Relaxed crystal structures

CaMg5As4 (P-3m1), relaxed in r2SCAN:
{"group": "P-3m1", "cell": {"a": 4.304, "c": 13.853}, "sites": [["Ca", "1a", 0, 0, 0], ["Mg", "1b", 0, 0, 0.5], ["Mg", "2d", "1/3", "2/3", 0.1895], ["Mg", "2d", "1/3", "2/3", 0.6726], ["As", "2d", "1/3", "2/3", 0.3873], ["As", "2d", "1/3", "2/3", 0.8703]]}

CaMg5Sb4 (P-3m1), relaxed in r2SCAN:
{"group": "P-3m1", "cell": {"a": 4.613, "c": 14.826}, "sites": [["Ca", "1a", 0, 0, 0], ["Mg", "1b", 0, 0, 0.5], ["Mg", "2d", "1/3", "2/3", 0.1908], ["Mg", "2d", "1/3", "2/3", 0.6771], ["Sb", "2d", "1/3", "2/3", 0.3883], ["Sb", "2d", "1/3", "2/3", 0.8736]]}

SrMg5Sb4 (P-3m1), relaxed in r2SCAN:
{"group": "P-3m1", "cell": {"a": 4.646, "c": 15.124}, "sites": [["Sr", "1a", 0, 0, 0], ["Mg", "1b", 0, 0, 0.5], ["Mg", "2d", "1/3", "2/3", 0.1973], ["Mg", "2d", "1/3", "2/3", 0.6722], ["Sb", "2d", "1/3", "2/3", 0.3909], ["Sb", "2d", "1/3", "2/3", 0.8642]]}

CaMg5Bi4 (P-3m1), relaxed in r2SCAN:
{"group": "P-3m1", "cell": {"a": 4.709, "c": 15.11}, "sites": [["Ca", "1a", 0, 0, 0], ["Mg", "1b", 0, 0, 0.5], ["Mg", "2d", "1/3", "2/3", 0.192], ["Mg", "2d", "1/3", "2/3", 0.6794], ["Bi", "2d", "1/3", "2/3", 0.3907], ["Bi", "2d", "1/3", "2/3", 0.8759]]}
